Relaxed surfaces of Sr7SnB6O18 (R-3)

Miller indices refer to the conventional cell with roughly a = 12.4 Å, c = 9.2 Å. A slab's termination, or an adsorbate's site, needn't be the most stable one. Unless it was free, the lattice is the bulk crystal's, which may come from another functional.

A (11-20) slab (12 B, 36 O, 2 Sn and 14 Sr atoms), relaxed in r2SCAN:
64
Lattice="7.8335 0 0 3.637 8.4997 0 0 0 28.0887" pbc="T T F"
O 8.493 1.59 7.756
Sr 4.791 7.601 8.013
Sr 7.351 3.855 8.64
B 1.418 1.749 8.862
O 10.6 7.201 8.974
O 5.538 5.476 9.072
O 1.774 3.052 9.251
B 9.312 7.018 9.362
O 1.866 0.694 9.629
O 8.409 8 9.575
O 8.872 5.692 9.699
B 4.74 5.45 10.195
O 6.57 2.251 10.251
Sr 4.141 1.698 10.36
O 3.921 4.332 10.452
Sn 1.92 4.271 10.867
Sr 7.635 0.042 11.024
O 4.804 6.407 11.173
B 6.758 2.965 11.407
O 7.719 3.994 11.406
Sr 7.249 6.773 11.526
O 2.552 2.773 12.158
O 3.328 0.579 12.511
B 2.274 1.438 12.521
O 6.046 2.724 12.54
O 9.499 7.652 12.467
O 9.804 5.296 12.642
O 1.012 1.11 12.909
B 10.051 6.6 13.122
Sr 4.419 4.63 13.21
Sr 8.287 3.391 13.939
O 6.365 6.037 13.863
Sr 5.282 0.859 14.15
O 3.007 6.712 14.226
Sr 4.953 8.119 14.879
B 7.155 6.15 14.967
O 4.724 3.14 15.18
O 7.402 7.453 15.446
O 7.523 1.525 15.549
B 3.462 2.812 15.568
O 2.407 3.671 15.577
O 7.707 5.097 15.621
O 3.183 1.477 15.93
Sr 9.957 5.976 16.562
O 5.849 0.256 16.683
B 6.811 1.285 16.681
O 4.569 6.343 16.916
Sr 5.934 4.208 17.064
Sn 7.453 8.479 17.222
O 5.451 8.417 17.637
Sr 1.595 2.552 17.729
O 6.999 1.999 17.838
B 4.633 7.299 17.894
O 8.334 7.057 18.39
O 3.869 3.556 18.459
O 8.797 4.75 18.513
B 7.894 5.732 18.726
O 3.961 1.198 18.837
O 3.834 7.273 19.016
O 6.606 5.548 19.115
B 4.317 2.501 19.227
Sr 6.218 0.395 19.449
Sr 4.581 5.148 20.076
O 5.076 2.66 20.333

A (01-12) slab (18 B, 54 O, 3 Sn and 21 Sr atoms), relaxed in r2SCAN:
96
Lattice="7.8335 0 0 0 12.4741 0 0 0 29.4598" pbc="T T F"
O 0.015 0.404 8.587
Sr 7.199 10.512 8.62
O 2.403 12.362 8.745
O 6.714 5.144 8.829
O 4.044 10.67 8.898
B 2.706 10.95 8.868
B 1.258 0.693 9.042
O 4.656 3.919 9.119
O 1.702 10.11 9.195
B 5.388 5.014 9.349
Sr 6.948 2.72 9.352
O 6.998 8.244 9.454
O 1.492 1.777 9.861
Sr 4.606 8.568 10.226
O 5.096 6.016 10.281
Sn 7.31 6.466 10.298
Sr 4.062 0.117 10.553
Sr 2.592 3.905 10.612
O 1.507 6.809 10.624
O 6.874 10.969 11.008
O 5.882 1.616 11.245
O 7.717 4.546 11.229
Sr 0.935 9.246 11.396
B 2.378 6.756 11.74
O 4.679 10.469 11.867
O 6.639 7.456 12.006
B 5.964 10.877 12.026
O 3.057 7.913 12.053
Sr 0.186 0.631 12.229
O 4.334 3.231 12.173
B 5.224 2.218 12.291
O 2.647 0.463 12.507
O 2.575 5.614 12.452
B 0.155 4.181 12.573
O 0.845 3.013 12.815
Sr 5.087 5.591 12.872
O 1.708 10.858 13.249
B 6.961 7.785 13.327
O 6.404 11.317 13.286
B 2.623 11.86 13.346
O 5.422 1.719 13.59
O 7.483 4.927 13.608
O 0.405 8.155 13.639
Sr 3.891 9.279 14.052
Sr 2.943 2.42 14.2
O 5.934 7.796 14.221
O 3.519 11.819 14.426
Sr 1.544 6.228 14.697
Sn 5.461 12.465 14.697
O 7.403 0.637 14.969
O 4.989 4.66 15.174
Sr 0.146 10.036 15.195
Sr 7.031 3.177 15.343
O 2.684 4.301 15.755
O 3.439 7.529 15.786
O 5.5 10.737 15.804
B 0.465 0.596 16.048
O 4.519 1.139 16.108
O 1.381 1.598 16.145
B 3.961 4.671 16.067
Sr 5.835 6.866 16.522
O 2.244 9.443 16.579
B 2.934 8.275 16.821
O 0.513 6.842 16.943
O 0.442 11.994 16.888
B 5.698 10.238 17.103
O 6.588 9.226 17.221
Sr 2.903 11.826 17.165
O 0.032 4.544 17.341
B 4.959 1.579 17.368
O 4.284 5 17.388
O 6.244 1.987 17.527
B 0.711 5.7 17.655
Sr 2.154 3.21 17.998
O 5.04 10.84 18.15
O 3.205 7.91 18.165
O 4.049 1.487 18.386
O 1.582 5.647 18.77
Sr 0.497 8.551 18.782
Sr 6.86 12.339 18.841
Sn 3.613 5.99 19.096
O 5.826 6.44 19.113
Sr 6.316 3.888 19.169
O 1.597 10.679 19.533
O 3.925 4.213 19.941
B 5.534 7.443 20.045
Sr 3.975 9.736 20.042
O 1.387 2.346 20.199
O 6.266 8.537 20.275
B 1.831 11.763 20.352
B 0.383 1.506 20.527
O 6.879 1.787 20.497
O 0.686 0.095 20.649
O 4.209 7.312 20.566
Sr 3.723 1.944 20.774
O 3.074 12.052 20.807

A (3-2-12) slab (24 B, 72 O, 4 Sn and 28 Sr atoms), relaxed in r2SCAN:
128
Lattice="9.4792 0 0 3.468 14.3157 0 0 0 27.9905" pbc="T T F"
O 4.037 10.495 8.081
O 9.218 0.703 8.216
O 1.505 3.964 8.463
O 4.405 7.686 8.573
Sr 6.397 10.291 8.619
O 6.832 7.876 8.776
B 8.427 1.541 8.894
O 10.655 9.509 8.933
Sr 3.401 12.675 8.929
O 4.145 1.272 9.024
B 9.755 4.097 8.977
Sr 1.793 1.635 9.132
O 8.881 2.939 9.066
B 5.665 7.293 9.121
O 6.075 12.722 9.106
Sn 3.163 9.188 9.216
O 10.609 11.917 9.155
Sr 3.245 5.43 9.303
B 9.981 10.723 9.251
Sr 8.863 13.569 9.527
O 7.292 1.265 9.585
O 9.242 5.209 9.592
Sr 6.861 4.173 9.721
O 8.672 10.596 9.675
Sr 9.068 7.798 9.863
B 4.532 2.072 10.032
O 4.543 3.444 9.996
O 5.586 6.246 10.025
B 5.889 13.257 10.338
O 2.332 7.606 10.364
O 4.743 13.892 10.726
O 3.572 10.366 10.852
O 5.87 9.653 11.017
O 4.907 1.497 11.283
O 6.956 13.146 11.26
O 1.868 2.713 11.516
B 2.784 7.076 11.593
B 4.785 10.281 11.561
O 2.637 5.714 11.761
O 7.363 3.681 12.003
Sr 7.55 1.177 12.075
Sr 9.819 4.63 12.068
O 8.385 6.818 12.067
O 9.449 13.447 12.12
Sr 5.879 7.347 12.273
O 9.4 8.958 12.349
Sr 7.728 10.85 12.284
B 1.552 1.857 12.522
Sr 4.064 3.631 12.54
O 3.374 7.868 12.529
Sn 4.26 0.125 12.66
B 9.112 7.706 12.812
Sr 11.606 10.084 12.828
O 4.823 10.846 12.809
O 11.623 12.843 12.822
B 10.29 12.63 12.895
O 9.778 1.688 13.028
B 7.103 4.449 13.104
O 2.583 1.164 13.216
Sr 4.478 13.347 13.206
O 5.925 5.078 13.334
O 9.766 11.638 13.685
O 5.158 1.468 13.931
O 9.695 7.293 14.031
O 7.067 12.987 13.96
O 8.137 4.497 14.059
O 6.996 8.643 14.306
O 7.369 0.887 14.656
O 1.232 4.8 14.774
Sr 2.805 6.934 14.784
B 6.191 1.516 14.886
O 3.516 4.276 14.962
B 6.472 7.651 15.096
O 5.139 7.438 15.169
O 2.46 9.435 15.182
Sr 5.156 10.196 15.163
B 7.65 12.575 15.179
Sn 9.034 5.84 15.33
Sr 9.23 2.333 15.45
B 2.263 4.108 15.469
O 3.909 12.413 15.462
O 7.362 11.323 15.641
Sr 9.034 9.43 15.706
Sr 10.883 12.934 15.718
Sr 3.475 1.335 15.923
Sr 5.745 4.788 15.916
O 7.313 6.833 15.87
O 8.377 13.463 15.924
O 5.931 2.284 15.987
O 1.178 0.25 16.23
B 2.498 10 16.43
B 4.499 13.205 16.397
O 1.947 3.252 16.474
O 8.387 4.467 16.708
O 9.806 7.135 16.73
O 10.892 10.628 16.973
O 3.711 9.915 17.139
O 2.54 6.389 17.265
O 4.951 12.675 17.627
B 10.873 7.023 17.653
O 8.752 2.521 17.995
B 8.763 3.893 17.959
O 11.176 14.035 17.965
Sr 7.694 12.483 18.127
Sr 6.433 1.792 18.27
O 8.091 9.685 18.315
O 4.052 0.756 18.398
O 6.002 4.7 18.406
Sr 7.899 6.712 18.463
Sr 0.57 0.534 18.687
B 6.781 9.558 18.739
O 6.153 8.363 18.836
Sn 4.12 11.093 18.775
O 4.413 3.026 18.924
Sr 2.022 4.33 18.858
O 10.687 7.558 18.884
B 11.098 12.988 18.869
B 3.539 1.868 19.014
O 9.149 4.693 18.967
B 4.867 4.423 19.096
Sr 3.882 7.606 19.062
O 6.107 10.771 19.057
O 9.93 12.404 19.215
Sr 10.365 9.989 19.371
O 12.357 12.594 19.418
O 2.31 2.001 19.527
O 4.076 5.262 19.775
O 3.246 9.785 19.909

A (10-11) slab (12 B, 36 O, 2 Sn and 14 Sr atoms), relaxed in r2SCAN with the first 23 atoms held:
64
Lattice="7.8335 0 0 -2.0982 7.5473 0 0 0 28.8331" pbc="T T F"
Sr 0.142 5.332 11.765
O 5.562 6.319 11.971
O 2.633 0.296 12.18
O 6.132 3.093 12.243
Sr 5.099 0.469 12.512
O 2.28 5.594 13.127
B 5.825 6.809 13.267
O 7.413 0.47 13.642
Sr 1.539 2.025 13.618
O 3.498 3.58 13.594
B 2.988 4.788 13.969
O -1.3 6.003 14.109
Sr 5.812 3.581 14.724
O 4.779 0.957 14.992
O 0.444 3.754 15.056
O 3.251 5.278 15.264
Sr 0.838 6.265 15.471
B 3.813 1.57 15.735
O 2.512 1.159 15.753
Sr 4.821 7.44 16.018
B 0.492 3.238 16.318
O 4.214 2.635 16.566
O -0.358 2.267 16.76
Sr -0.132 6.146 7.963
O -0.871 3.673 8.058
O 2.142 6.801 8.092
O 7.664 0.291 8.222
Sr 5.368 1.354 8.51
O 4.637 3.648 8.727
B 5.879 4.15 8.759
Sr 1.128 2.564 9.101
B 2.435 6.082 9.215
O 1.669 5.008 9.612
O 6.179 5.216 9.663
O 1.747 0.099 10.005
O 3.449 6.516 10.108
Sn 5.444 7.113 10.063
O 3.404 1.744 10.421
O 6.718 1.397 10.681
B 2.616 0.742 10.898
Sr 4 4.136 11.139
B 7.093 2.475 11.509
O 0.564 2.889 11.47
O 5.329 5.077 17.033
Sn 3.388 4.414 17.131
O 1.402 3.803 17.231
O -0.755 6.618 17.442
O 2.629 6.229 17.669
B 6.26 5.639 17.928
Sr 1.938 1.421 18.192
B 2.947 7.278 18.585
O 6.355 0.036 18.834
Sr 5.733 2.548 18.958
O 3.333 3.537 18.993
O 3.982 0.408 19.076
O 6.385 5.136 19.186
Sr 0.981 5.228 19.344
O 0.389 2.666 20.08
B 3.621 4.054 20.315
O 2.881 5.125 20.735
B 0.4 1.737 20.941
O 4.73 3.632 20.927
Sr 5.003 6.203 20.893
O 0.412 0.719 21.666

A (4-3-11) slab (24 B, 72 O, 4 Sn and 28 Sr atoms), relaxed in r2SCAN with the first 56 atoms held:
128
Lattice="9.4792 0 0 2.1963 15.3705 0 0 0 26.5924" pbc="T T F"
O 9.58 1.425 11.178
Sr 5.148 12.409 11.228
O 8.046 12.892 11.32
O 5.891 6.693 11.419
O 4.776 2.633 11.559
Sr 9.766 3.957 11.607
B 9.87 6.951 11.644
B 3.136 9.524 11.638
O 4.423 9.963 11.736
Sr 5.655 0.012 11.823
B 8.465 1.088 11.891
O 7.375 1.98 11.931
O 7.094 4.669 11.86
Sr 3.468 6.42 11.975
O 9.041 10.86 12.019
O 9.321 8.17 12.09
B 7.95 11.751 12.06
Sr 10.76 12.827 12.128
O 2.513 2.876 12.214
B 3.8 3.316 12.312
B 6.545 5.888 12.306
Sr 6.649 8.882 12.343
O 2.16 10.207 12.392
O 1.045 6.146 12.532
O 10.566 15.318 12.631
Sr 1.788 0.43 12.722
O 6.836 11.415 12.772
O 4.183 4.327 13.145
O 3.646 13.028 13.192
Sn 9.942 9.63 13.4
O 6.758 6.232 13.609
O 6.221 14.932 13.656
O 3.568 7.845 14.029
Sr 6.42 3.459 14.079
O 9.318 3.942 14.17
O 9.359 13.113 14.269
O 8.244 9.053 14.409
B 4.407 0.573 14.489
Sr 3.754 10.377 14.458
B 3.859 13.371 14.495
O 5.695 1.013 14.586
Sr 9.123 6.432 14.673
B 2.454 7.508 14.741
O 10.562 11.089 14.711
O 1.363 8.4 14.782
Sr 6.936 12.84 14.826
O 0.833 1.909 14.87
B 9.222 2.801 14.91
O 3.31 14.59 14.941
Sr 2.553 3.876 14.978
O 5.981 9.296 15.065
O 3.431 1.256 15.242
B 7.268 9.735 15.163
B 10.013 12.308 15.157
Sr 10.117 15.302 15.193
O 4.513 12.566 15.382
Sn 4.943 12.263 7.54
O 5.862 10.486 8
O 1.824 8.326 8.103
O 8.256 1.782 8.334
O 2.74 0.136 8.435
Sr 1.727 6.12 8.512
O 8.168 10.567 8.629
O 4.384 6.454 8.663
B 6.974 9.947 8.68
O 0.807 2.987 8.79
Sr 4.078 8.912 8.817
B 7.18 1.001 8.862
B 8.951 2.903 8.867
Sr 8.579 12.842 8.928
O 9.581 15.051 8.913
Sr 0.416 0.09 9.044
O 3.572 11.533 8.963
O 6.011 13.406 9.022
O 5.498 4.449 9.24
B 4.356 5.255 9.287
O 6.069 1.602 9.411
Sr 7.094 6.43 9.375
O 6.761 8.791 9.409
B 5.524 14.703 9.351
O 8.185 3.836 9.547
Sr 3.187 2.294 9.592
O 10.75 11.881 9.626
B 2.566 12.282 9.584
Sr 10.009 9.45 9.776
O 3.226 4.799 9.934
O 9.587 6.56 10.346
O 2.96 13.416 10.272
Sn 6.462 3.25 10.547
O 5.611 15.111 10.677
O 2.75 8.487 10.843
O 2.303 6.313 15.394
O 8.119 2.497 15.654
Sr 5.284 6.965 15.824
O 7.629 10.802 15.934
O 4.977 3.767 16.042
Sn 1.751 0.668 16.269
O 10.254 12.714 16.455
O 7.443 5.946 16.584
O 7.14 14.341 16.845
Sr 9.643 9.652 17.054
O 0.04 0.057 17.234
Sr 5.098 1.455 17.214
B 8.01 7.076 17.156
O 9.374 7.163 17.16
O 3.429 10.563 17.214
B 4.855 4.268 17.34
O 2.095 2.321 17.379
Sr 3.217 12.905 17.401
O 4.15 5.396 17.527
O 7.254 8.139 17.499
O 4.177 8.355 17.516
B 5.988 13.937 17.498
O 4.906 14.818 17.562
B 3.211 9.297 17.714
Sr 7.801 3.918 17.794
Sr 6.101 10.197 17.848
B 8.725 0.973 17.916
Sr 2.082 6.46 17.939
O 7.401 0.788 17.994
B 1.001 2.923 17.973
O 0.834 4.243 18.025
O 5.904 12.736 18.109
O 5.486 3.575 18.337
Sr 8.568 13.003 18.27
O 9.374 2.119 18.436
O 2.072 8.942 18.36
O 8.356 10.819 18.724
